Relaxed structures from a DFT study of the C54 TiSi2(001) / 11.9 Cl atoms per nm² / C54 TiSi2(001) junction

They can include metastable forms and reference structures, such as a clean host or a free molecule. Learned potentials proposed many of the starting structures, and made any amorphous part.

One of the parted halves (Cl3Si32Ti14), relaxed in r2SCAN with the first 18 atoms held:
49
Lattice="8.2279 0 0 -4.1139 7.1682 0 0 0 40" pbc="T T F"
Ti 1.514 0.046 29.345
Si 4.29 0.046 29.345
Si 6.964 0.046 29.345
Si 0.177 2.436 29.345
Si 2.851 2.436 29.345
Ti 5.627 2.436 29.345
Si -1.263 4.825 29.345
Ti 1.514 4.825 29.345
Si 4.29 4.825 29.345
Si 0.794 1.241 31.475
Ti 3.57 1.241 31.475
Si 6.347 1.241 31.475
Ti -0.543 3.631 31.475
Si 2.233 3.631 31.475
Si 4.907 3.631 31.475
Si -1.88 6.02 31.475
Si 0.794 6.02 31.475
Ti 3.57 6.02 31.475
Cl 4.888 2.913 19.753
Cl 0.249 3.483 20.499
Cl 3.122 6.227 20.471
Si 2.29 0.285 21.332
Si 5.35 3.375 21.688
Ti -0.442 3.51 22.637
Si -2.04 5.5 22.632
Ti 3.642 6.17 22.654
Si 0.762 1.252 22.901
Si 6.464 1.344 22.879
Si 3.602 1.009 23.257
Si 3.651 3.602 23.259
Si 1.522 4.908 23.291
Ti 5.586 0.046 24.929
Si 0.222 0.092 24.985
Si -1.269 2.443 24.986
Ti 1.612 2.504 24.965
Ti -2.694 4.782 25.011
Si 0.005 4.745 25.081
Si -1.38 7.068 25.12
Si 4.436 2.443 25.213
Si 2.952 5.018 25.206
Si 2.253 1.235 27.157
Si 4.907 1.191 27.225
Ti -0.536 1.254 27.16
Si -1.861 3.613 27.193
Si 0.806 3.63 27.154
Ti 3.565 3.636 27.225
Si -3.342 6.039 27.197
Ti -0.551 5.999 27.212
Si 2.179 6.087 27.211
